Relaxed structures from a DFT study of an O vacancy near the interface of GeO2 on Ge(001)

They can include metastable forms and reference structures, such as a clean host or a free molecule. Learned potentials proposed many of the starting structures, and made any amorphous part.

A reaction's end (Ge124H8O62), relaxed in HSE06:
194
Lattice="11.3532 0 0 0 11.3532 0 0.4811 -0.3806 28.5721" pbc="T T T"
O 5.016 4.841 0.149
H 4.336 9.298 0.077
O 5.815 0.563 0.538
O 8.574 8.25 0.823
O 3.154 2.847 0.858
H 11.157 5.449 1.038
Ge 7.203 1.361 1.312
Ge 2.029 7.432 1.298
Ge 9.762 9.484 1.336
Ge 1.962 1.663 1.438
Ge 4.278 4.038 1.538
Ge 10.186 4.379 1.538
Ge 3.853 9.175 1.505
Ge 7.45 7.123 1.667
Ge 0.19 8.397 2.668
Ge 3.035 11.189 2.712
Ge 8.594 11.199 2.666
Ge 0.174 2.76 2.76
Ge 5.908 2.781 2.836
Ge 2.94 5.646 2.767
Ge 5.728 8.362 2.87
Ge 8.736 5.604 3.034
Ge 10.06 1.279 4.095
Ge 4.471 1.264 4.167
Ge 1.54 4.209 4.202
Ge 1.509 9.889 4.156
Ge 7.173 9.872 4.184
Ge 7.248 4.174 4.318
Ge 4.386 6.924 4.293
Ge 10.207 7.057 4.278
Ge 3.01 2.741 5.54
Ge 8.699 2.705 5.608
Ge 2.949 8.442 5.59
Ge 8.666 8.472 5.577
Ge 0.099 11.269 5.595
Ge 0.19 5.596 5.696
Ge 5.805 5.555 5.717
Ge 5.837 11.27 5.671
Ge 1.553 1.353 6.971
Ge 10.086 4.157 7.041
Ge 7.258 7.043 7.016
Ge 4.381 9.843 7.032
Ge 7.271 1.33 7.064
Ge 4.381 4.12 7.073
Ge 1.593 7.025 7.082
Ge 10.05 9.866 7.051
Ge 2.957 -0.062 8.408
Ge 0.165 2.75 8.445
Ge 8.655 5.605 8.421
Ge 5.826 8.436 8.445
Ge 8.66 -0.079 8.499
Ge 5.834 2.737 8.47
Ge 2.996 5.586 8.487
Ge 11.481 8.434 8.454
Ge 7.24 4.209 9.849
Ge 1.559 9.869 9.839
Ge 4.377 1.33 9.855
Ge 10.103 1.346 9.887
Ge 1.56 4.164 9.893
Ge 4.429 7.017 9.885
Ge 10.056 7.008 9.869
Ge 7.219 9.853 9.899
Ge 8.678 2.816 11.247
Ge 5.754 -0.091 11.286
Ge 11.514 -0.097 11.29
Ge 3.001 2.756 11.31
Ge 5.828 5.588 11.306
Ge 11.481 5.593 11.278
Ge 8.644 8.425 11.306
Ge 3 8.479 11.254
Ge 7.176 1.419 12.575
Ge 1.57 7.052 12.623
Ge 1.61 1.284 12.71
Ge 10.08 4.192 12.731
Ge 7.211 7.016 12.736
Ge 10.088 9.846 12.708
Ge 4.396 4.202 12.75
Ge 4.355 9.871 12.776
Ge 8.578 0.001 13.925
Ge 5.816 2.741 14.134
Ge 11.555 2.722 14.057
Ge 8.656 5.633 14.146
Ge 2.956 5.692 14.093
Ge 11.56 8.411 14.116
Ge 5.764 8.425 14.162
Ge 2.955 -0.089 14.28
Ge 10.064 1.284 15.359
Ge 1.583 4.2 15.442
Ge 7.237 9.931 15.385
Ge 7.237 4.183 15.528
Ge 10.141 7.011 15.546
Ge 4.463 1.316 15.656
Ge 4.276 7.102 15.66
Ge 1.525 9.785 15.724
Ge 9.123 8.985 16.571
Ge 8.938 2.918 16.742
Ge 10.859 10.788 16.72
Ge 3.284 3.14 16.854
Ge 11.315 5.316 16.87
Ge 5.648 5.487 16.85
Ge 5.92 -0.157 16.993
O 10.044 4.167 17.278
Ge 2.963 8.495 17.346
O 4.488 4.291 17.472
H 6.853 0.739 17.808
H 2.413 -0.154 17.857
H 2.356 0.579 18.003
H 0.58 5.669 18.203
O 6.469 6.361 18.155
O 8.421 8.816 18.195
O 8.5 2.131 18.267
O 2.381 2.658 18.301
O 10.816 0.122 18.366
O 2.11 7.467 18.589
Ge 4.642 9.84 18.618
O 10.704 7.501 19.334
O 6.875 3.879 19.559
O 5.565 8.659 19.585
Ge 6.398 7.142 19.716
Ge 9.21 8.369 19.676
O 1.118 9.732 19.739
Ge 8.349 2.945 19.791
Ge 0.973 7.994 19.822
Ge 11.074 10.771 19.929
Ge 2.672 2.833 20.015
O 9.797 3.839 20.132
O 3.964 3.965 20.233
O 7.989 7.4 20.432
O 9.723 9.814 20.523
Ge 4.131 -0.075 20.598
O 2.971 1.239 20.633
O 1.28 3.578 20.719
Ge 5.593 4.309 20.68
O 5.654 6.041 20.871
O 11.465 0.709 20.992
O 8.104 1.813 21.088
O 5.668 0.586 21.162
Ge 11.033 3.788 21.356
O 1.244 7.54 21.48
O 3.578 10.114 21.79
Ge 6.615 1.773 22.005
O 5.945 3.39 22.121
O 10.938 5.356 22.057
O 10.656 2.686 22.647
O 5.707 8.306 22.567
Ge 11.207 1.036 22.684
Ge 0.43 6.672 22.774
Ge 4.44 9.412 23.114
O 10.06 -0.097 23.275
O 3.354 2.76 23.497
O 7.008 1.384 23.639
O 10.437 7.483 23.589
O 1.267 0.931 23.698
O 7.705 6.342 23.721
H 3.912 3.464 23.839
Ge 6.119 7.097 23.781
O 1.706 6.216 23.878
O 4.669 6.08 23.975
O 3.243 8.563 24.057
O 5.046 10.732 24.08
Ge 3.187 6.891 24.541
Ge 6.562 0.014 24.602
Ge 2.109 2.188 24.564
Ge 9.24 6.665 24.602
O 7.926 10.278 24.646
O 1.028 3.505 24.915
Ge 9.515 11.003 24.919
O 10.073 5.213 25.109
O 6.032 8.168 25.168
O 10.472 9.738 25.613
H 9.481 0.918 25.747
O 2.848 1.484 25.977
Ge 11.264 4.279 25.986
O 8.728 7.578 26.014
O 6.395 0.628 26.23
O 3.075 6.698 26.274
Ge 7.097 7.987 26.519
O 1.694 10.203 26.489
O 10.389 3 26.808
Ge 11.543 9.443 26.927
O 0.482 7.735 26.983
Ge 2.672 0.154 27.071
O 0.865 5.098 27.208
O 6.402 6.601 27.303
Ge 1.751 6.608 27.437
O 6.894 9.435 27.472
O 4.202 10.768 27.472
Ge 5.941 10.921 27.527
O 8.119 4.342 27.683
Ge 9.368 3.228 28.222
O 1.802 0.69 28.486
Ge 6.956 5.41 28.455
O 10.839 9.924 28.455
O 8.63 1.661 28.554

A reaction's end (Ge124H8O62), relaxed in HSE06:
194
Lattice="11.3532 0 0 0 11.3532 0 0.4811 -0.3806 28.5721" pbc="T T T"
O 8.161 2.01 0.01
H 4.282 9.328 0.068
O 10.604 10.268 0.065
O 4.987 4.881 0.158
O 5.786 0.533 0.573
O 8.6 8.247 0.82
O 3.159 2.839 0.852
H 11.132 5.429 1.005
Ge 7.187 1.335 1.324
Ge 2.015 7.44 1.294
Ge 1.962 1.65 1.41
Ge 9.787 9.456 1.408
Ge 4.269 4.039 1.536
Ge 3.837 9.176 1.507
Ge 10.17 4.375 1.558
Ge 7.457 7.125 1.654
Ge 0.164 2.737 2.743
Ge 0.185 8.355 2.72
Ge 3.012 11.18 2.714
Ge 8.577 11.178 2.679
Ge 5.893 2.77 2.833
Ge 2.916 5.635 2.756
Ge 5.719 8.351 2.854
Ge 8.719 5.602 3.045
Ge 10.045 1.262 4.091
Ge 4.452 1.252 4.162
Ge 1.522 4.187 4.192
Ge 7.154 9.85 4.188
Ge 1.498 9.872 4.168
Ge 7.231 4.159 4.316
Ge 4.37 6.909 4.275
Ge 10.191 7.024 4.313
Ge 2.986 2.72 5.535
Ge 8.677 2.681 5.603
Ge 2.934 8.416 5.585
Ge 8.64 8.448 5.585
Ge 11.426 11.247 5.595
Ge 5.776 5.534 5.706
Ge 0.169 5.55 5.706
Ge 5.809 11.245 5.665
Ge 1.527 1.328 6.965
Ge 10.059 4.12 7.045
Ge 7.225 7.014 7.011
Ge 4.358 9.812 7.026
Ge 7.243 1.303 7.056
Ge 4.354 4.097 7.066
Ge 1.57 6.996 7.074
Ge 10.023 9.843 7.051
Ge 2.922 -0.102 8.392
Ge 11.485 2.71 8.445
Ge 8.618 5.569 8.409
Ge 5.794 8.405 8.441
Ge 11.449 8.398 8.444
Ge 8.626 -0.109 8.496
Ge 5.799 2.703 8.46
Ge 2.965 5.554 8.483
Ge 4.34 1.283 9.835
Ge 7.207 4.17 9.837
Ge 1.523 9.835 9.827
Ge 10.066 1.31 9.887
Ge 1.525 4.127 9.883
Ge 4.394 6.985 9.879
Ge 10.015 6.972 9.852
Ge 7.185 9.817 9.892
Ge 8.637 2.778 11.245
Ge 2.958 8.444 11.243
Ge 5.718 -0.127 11.273
Ge 11.469 -0.145 11.281
Ge 2.952 2.691 11.285
Ge 5.789 5.545 11.287
Ge 11.428 5.549 11.259
Ge 8.601 8.381 11.295
Ge 7.136 1.379 12.572
Ge 1.506 7.015 12.591
Ge 1.547 1.243 12.707
Ge 4.356 4.128 12.697
Ge 10.038 4.152 12.731
Ge 7.172 6.963 12.723
Ge 10.039 9.803 12.697
Ge 4.316 9.838 12.759
Ge 8.534 -0.043 13.922
Ge 2.877 5.584 13.994
Ge 5.775 2.709 14.123
Ge 11.487 2.669 14.073
Ge 5.713 8.37 14.13
Ge 11.498 8.362 14.103
Ge 8.614 5.583 14.151
Ge 2.909 -0.122 14.261
Ge 9.998 1.235 15.396
Ge 1.534 4.152 15.432
Ge 7.189 9.876 15.357
Ge 7.209 4.12 15.542
Ge 4.207 6.948 15.515
Ge 4.404 1.302 15.638
Ge 10.094 6.96 15.56
Ge 1.488 9.73 15.685
Ge 9.085 8.956 16.558
Ge 10.842 10.736 16.715
Ge 8.868 2.85 16.827
Ge 5.605 5.449 16.804
Ge 5.832 -0.215 16.925
Ge 3.248 3.133 16.866
Ge 11.261 5.249 16.881
Ge 2.883 8.274 17.151
O 9.998 4.097 17.313
O 4.456 4.28 17.504
H 6.738 0.611 17.841
O 6.403 6.491 18.001
H 0.528 5.571 18.219
O 8.397 8.864 18.191
O 2.314 2.746 18.311
Ge 4.476 9.666 18.316
O 10.797 0.071 18.361
O 8.388 2.147 18.388
O 2.018 7.34 18.468
H 3.529 10.496 19.181
O 10.622 7.436 19.309
O 5.531 8.803 19.457
O 6.85 4.071 19.591
Ge 6.317 7.264 19.57
Ge 0.924 7.896 19.727
Ge 9.168 8.366 19.666
O 1.098 9.626 19.656
H 5.479 0.331 19.88
Ge 8.226 3.015 19.889
Ge 11.104 10.709 19.914
Ge 2.647 2.85 20.017
O 9.721 3.829 20.26
O 4.032 3.823 20.396
O 7.889 7.423 20.366
O 2.948 1.21 20.495
O 9.737 9.78 20.536
O 5.39 6.242 20.649
Ge 5.571 4.523 20.716
O 1.257 3.584 20.752
Ge 4.447 0.463 20.986
O 11.572 0.635 20.953
O 7.767 1.927 21.183
Ge 11.012 3.746 21.426
O 1.225 7.424 21.378
O 3.98 10.309 21.736
O 5.124 1.472 22.221
O 10.969 5.264 22.242
O 6.215 4.046 22.281
Ge 6.592 2.347 22.428
Ge 11.537 1.022 22.649
O 10.657 2.53 22.623
O 5.878 8.381 22.578
Ge 0.475 6.665 22.77
Ge 4.684 9.559 23.131
O 1.763 1.248 23.35
O 10.72 -0.251 23.47
O 10.514 7.502 23.619
O 7.79 6.38 23.744
Ge 6.227 7.172 23.806
O 3.576 3.298 23.854
O 1.807 6.352 23.859
O 7.15 1.842 23.983
O 4.739 6.215 24.009
O 3.393 8.738 23.987
O 5.301 10.825 24.165
H 3.918 4.045 24.352
O 8.141 10.612 24.426
Ge 3.266 7.079 24.516
Ge 2.291 2.386 24.568
Ge 9.313 6.69 24.635
Ge 6.749 0.276 24.663
Ge 9.735 -0.175 24.916
O 0.928 3.414 24.906
O 10.095 5.225 25.167
O 6.177 8.265 25.175
H 9.737 1.194 25.561
O 2.925 1.52 25.942
Ge 11.293 4.29 26.022
O 10.265 9.903 25.965
O 8.806 7.586 26.058
O 3.121 6.886 26.252
O 6.582 0.655 26.355
O 1.659 10.291 26.399
Ge 7.176 7.993 26.559
O 10.431 3.035 26.889
O 0.501 7.79 26.92
Ge 2.72 0.173 27.008
Ge 11.572 9.505 27.003
O 0.988 5.134 27.145
O 6.44 6.585 27.264
Ge 1.788 6.69 27.397
O 4.248 10.748 27.356
O 6.947 9.42 27.534
Ge 5.982 10.899 27.54
O 8.082 4.292 27.698
Ge 9.349 3.214 28.262
O 1.859 0.685 28.436
Ge 6.952 5.406 28.448
